Relaxed point defects in AgAlCdTe3 (Cc)

Each is one defect in a periodic cell, named by the atoms that it adds and removes. Nearby atoms may have rearranged, and its site needn't be the most stable one. Unless it was free, the lattice is the bulk crystal's, which may come from another functional.

Cd in place of one Ag atom (Ag15Al16Cd17Te48, charge +1), relaxed in r2SCAN:
96
Lattice="4.9184 0 -14.5825 -15.4399 0 -0.2505 -7.72 13.6663 -0.1252" pbc="T T T"
Al -14.301 12.542 -14.852
Al -10.42 5.767 -14.784
Al -6.63 12.58 -14.72
Al -2.73 5.741 -14.642
Te -15.574 10.387 -14.087
Te -11.756 3.597 -14.014
Te -7.856 10.399 -13.964
Te -11.873 12.551 -13.983
Te -3.994 3.558 -13.9
Te -7.995 5.727 -13.919
Te -0.286 5.718 -13.788
Te -11.799 7.83 -13.809
Te -4.167 12.503 -13.844
Te -7.903 1.02 -13.737
Te -4.082 7.843 -13.683
Te -0.23 1.002 -13.612
Cd -15.638 10.266 -11.261
Cd -11.781 3.438 -11.151
Ag -11.788 12.498 -11.209
Cd -4.066 3.449 -11.075
Ag -7.918 5.678 -11.146
Al -11.671 7.924 -11.114
Cd -7.928 10.283 -11.138
Ag -4.061 12.504 -11.051
Al -7.83 1.094 -11.007
Ag -0.207 5.662 -11.014
Al -3.954 7.925 -10.989
Al -0.109 1.09 -10.917
Te -12.94 10.099 -10.392
Te -9.081 3.283 -10.324
Te -9.228 7.96 -10.279
Te -5.227 10.102 -10.269
Te -5.374 1.121 -10.225
Te -1.367 3.267 -10.197
Te -13.037 5.824 -10.167
Te -1.511 7.952 -10.152
Te -16.894 12.648 -10.225
Te 2.34 1.118 -10.085
Te -9.183 12.658 -10.096
Te -5.314 5.827 -10.038
Ag -13.011 1.172 -7.557
Ag -16.869 8.004 -7.629
Cd -13.018 10.229 -7.571
Cd -9.161 3.399 -7.488
Al -12.908 5.745 -7.474
Ag -9.148 8.009 -7.505
Al -16.771 12.569 -7.528
Ag -5.29 1.172 -7.443
Cd -1.441 3.399 -7.378
Al -5.188 5.741 -7.351
Cd -5.299 10.227 -7.44
Al -9.05 12.568 -7.41
Te -18.044 10.392 -6.81
Te -14.184 3.563 -6.746
Te -10.324 10.396 -6.687
Te -14.324 12.553 -6.7
Te -6.46 3.563 -6.623
Te -10.464 5.727 -6.639
Te -6.606 12.556 -6.569
Te -10.399 1.008 -6.459
Te -2.743 5.72 -6.515
Te -14.258 7.845 -6.525
Te -6.538 7.841 -6.399
Te -2.672 1.008 -6.329
Cd -18.103 10.267 -3.994
Cd -14.208 3.514 -3.935
Ag -10.38 5.682 -3.867
Cd -10.384 10.274 -3.875
Ag -14.259 12.505 -3.928
Al -10.272 1.092 -3.775
Cd -6.538 3.449 -3.805
Al -14.131 7.937 -3.84
Ag -6.508 12.479 -3.797
Al -2.605 1.092 -3.65
Ag -2.672 5.67 -3.745
Al -6.413 7.92 -3.714
Te -15.404 10.107 -3.1
Te -11.534 3.275 -3.042
Te -11.692 7.963 -2.989
Te -7.687 10.1 -2.979
Te -7.834 1.127 -2.924
Te -0.106 1.139 -2.864
Te -3.825 3.277 -2.907
Te -15.507 5.835 -2.877
Te -3.975 7.955 -2.862
Te -19.353 12.656 -2.944
Te -11.642 12.652 -2.814
Te -7.776 5.827 -2.747
Cd -15.497 1.161 -0.3
Ag -19.325 7.991 -0.34
Cd -15.479 10.226 -0.281
Ag -7.759 1.166 -0.153
Cd -11.583 3.443 -0.235
Ag -11.604 8.016 -0.218
Cd -7.714 10.175 -0.174
Cd -3.965 3.382 -0.101

Ag in place of one Cd atom (Ag17Al16Cd15Te48, charge -1), relaxed in r2SCAN:
96
Lattice="4.9184 0 -14.5825 -15.4399 0 -0.2505 -7.72 13.6663 -0.1252" pbc="T T T"
Al -14.264 12.586 -14.808
Al -10.475 5.769 -14.745
Al -6.594 12.526 -14.675
Al -2.734 5.739 -14.639
Te -15.58 10.403 -14.109
Te -11.725 3.561 -14.039
Te -7.922 10.403 -14.002
Te -11.84 12.506 -14.02
Te -4.004 3.563 -13.916
Te -8.009 5.722 -13.934
Te -4.132 12.554 -13.866
Te -0.289 5.715 -13.809
Te -11.789 7.861 -13.817
Te -7.947 1.013 -13.75
Te -4.085 7.837 -13.691
Te -0.218 0.998 -13.626
Cd -15.635 10.276 -11.291
Ag -11.81 12.508 -11.263
Cd -11.795 3.442 -11.22
Ag -7.937 5.673 -11.154
Al -11.681 7.915 -11.164
Cd -7.924 10.282 -11.215
Al -7.818 1.097 -11.067
Cd -4.07 3.441 -11.095
Ag -4.068 12.496 -11.088
Ag -0.208 5.661 -11.03
Al -3.962 7.93 -11.004
Al -0.11 1.076 -10.942
Te -12.941 10.096 -10.393
Te -9.093 3.267 -10.325
Te -9.239 7.969 -10.284
Te -5.233 10.098 -10.26
Te -5.38 1.125 -10.211
Te -1.368 3.26 -10.2
Te -13.037 5.82 -10.165
Te -1.517 7.955 -10.161
Te -16.894 12.659 -10.231
Te 2.335 1.118 -10.09
Te -9.194 12.651 -10.105
Te -5.32 5.824 -10.043
Ag -13.014 1.173 -7.562
Ag -16.871 8.002 -7.631
Cd -13.022 10.224 -7.583
Cd -9.164 3.396 -7.502
Al -12.916 5.741 -7.481
Ag -9.152 8.005 -7.514
Al -16.768 12.569 -7.541
Ag -5.294 1.171 -7.437
Cd -1.441 3.39 -7.376
Al -5.192 5.74 -7.352
Cd -5.297 10.227 -7.443
Al -9.054 12.57 -7.424
Te -18.048 10.398 -6.806
Te -14.186 3.566 -6.732
Te -10.324 10.397 -6.678
Te -14.326 12.55 -6.695
Te -6.466 3.566 -6.612
Te -10.471 5.72 -6.634
Te -6.612 12.55 -6.572
Te -10.397 1.005 -6.451
Te -2.749 5.716 -6.502
Te -14.255 7.836 -6.523
Te -6.538 7.839 -6.39
Te -2.68 1.003 -6.325
Cd -18.032 10.277 -3.968
Cd -14.254 3.459 -3.903
Ag -10.395 5.678 -3.854
Cd -10.39 10.277 -3.851
Ag -14.263 12.476 -3.911
Al -10.279 1.086 -3.754
Cd -6.528 3.44 -3.784
Al -14.163 7.969 -3.824
Ag -6.513 12.504 -3.791
Ag -2.663 5.671 -3.719
Al -6.409 7.929 -3.696
Al -2.561 1.081 -3.63
Te -11.546 3.269 -3.034
Te -11.705 7.96 -2.989
Te -15.393 10.103 -3.032
Te -7.683 10.104 -2.972
Te -7.832 1.125 -2.922
Te -3.823 3.264 -2.906
Te -15.49 5.83 -2.867
Te -3.972 7.968 -2.86
Te -19.349 12.651 -2.931
Te -0.113 1.125 -2.802
Te -11.637 12.656 -2.8
Te -7.777 5.828 -2.748
Ag -15.471 1.175 -0.275
Ag -19.306 8 -0.323
Ag -15.504 10.182 -0.256
Cd -11.626 3.401 -0.205
Ag -11.634 8.038 -0.203
Ag -7.774 1.144 -0.132
Cd -3.903 3.38 -0.076
Cd -7.746 10.226 -0.142

One Ag vacancy (Ag15Al16Cd16Te48, charge -1), relaxed in r2SCAN:
95
Lattice="4.9184 0 -14.5825 -15.4399 0 -0.2505 -7.72 13.6663 -0.1252" pbc="T T T"
Al -14.327 12.605 -14.8
Al -10.486 5.689 -14.745
Cd -2.89 10.317 -14.693
Al -6.527 12.574 -14.693
Al -2.726 5.736 -14.642
Te -11.596 3.418 -14.127
Te -15.59 10.397 -14.106
Te -7.845 10.4 -13.978
Te -11.863 12.549 -13.996
Te -4.061 12.74 -14.005
Te -4.029 3.569 -13.921
Te -8.014 5.709 -13.943
Te -8.05 0.97 -13.769
Te -0.274 5.695 -13.816
Te -11.8 7.832 -13.809
Te -4.064 7.853 -13.691
Te -0.203 1.01 -13.633
Cd -11.779 3.438 -11.333
Cd -15.656 10.295 -11.29
Ag -4.075 12.513 -11.258
Ag -7.932 5.653 -11.167
Cd -7.919 10.275 -11.162
Ag -11.773 12.503 -11.219
Al -7.8 1.091 -11.116
Cd -4.062 3.444 -11.103
Al -11.685 7.925 -11.123
Ag -0.197 5.672 -11.038
Al -3.961 7.939 -11.002
Al -0.082 1.098 -10.949
Te -12.953 10.104 -10.391
Te -9.093 3.254 -10.342
Te -9.235 7.954 -10.286
Te -5.212 10.135 -10.286
Te -16.912 12.674 -10.252
Te -5.37 1.126 -10.214
Te -1.365 3.269 -10.204
Te -13.021 5.803 -10.18
Te -1.515 7.96 -10.159
Te 2.361 1.126 -10.11
Te -9.162 12.661 -10.104
Te -5.32 5.833 -10.048
Ag -13.016 1.166 -7.59
Ag -16.873 8.005 -7.63
Cd -13.02 10.224 -7.566
Al -16.775 12.578 -7.566
Cd -9.162 3.388 -7.531
Al -12.917 5.719 -7.482
Ag -9.153 8.003 -7.506
Cd -5.305 10.253 -7.456
Ag -5.289 1.176 -7.436
Cd -1.439 3.391 -7.38
Al -5.193 5.745 -7.356
Al -9.05 12.578 -7.413
Te -18.047 10.404 -6.804
Te -14.192 3.552 -6.721
Te -10.325 10.4 -6.673
Te -14.334 12.55 -6.702
Te -6.472 3.573 -6.614
Te -10.471 5.71 -6.637
Te -10.403 1.003 -6.458
Te -2.751 5.717 -6.504
Te -14.258 7.828 -6.52
Te -6.617 12.562 -6.538
Te -6.537 7.851 -6.399
Te -2.676 1.006 -6.325
Cd -18.118 10.298 -3.974
Cd -14.314 3.338 -3.889
Ag -10.396 5.652 -3.856
Ag -14.239 12.499 -3.921
Al -10.294 1.096 -3.76
Cd -6.519 3.446 -3.786
Al -14.148 7.908 -3.821
Cd -10.38 10.294 -3.839
Ag -2.662 5.656 -3.719
Al -6.428 7.949 -3.698
Ag -6.608 12.619 -3.747
Al -2.509 1.091 -3.626
Te -15.412 10.095 -3.101
Te -11.575 3.263 -3.03
Te -11.696 7.958 -2.994
Te -7.68 10.125 -2.958
Te -7.845 1.123 -2.928
Te -3.834 3.255 -2.905
Te -15.49 5.81 -2.868
Te -3.977 7.957 -2.869
Te -19.375 12.668 -2.928
Te -7.781 5.835 -2.752
Te -11.644 12.667 -2.814
Te -0.185 1.143 -2.553
Ag -19.336 8.004 -0.337
Cd -15.464 10.22 -0.273
Cd -11.676 3.326 -0.188
Ag -11.605 7.992 -0.212
Ag -7.737 1.179 -0.143
Cd -3.784 3.393 -0.064
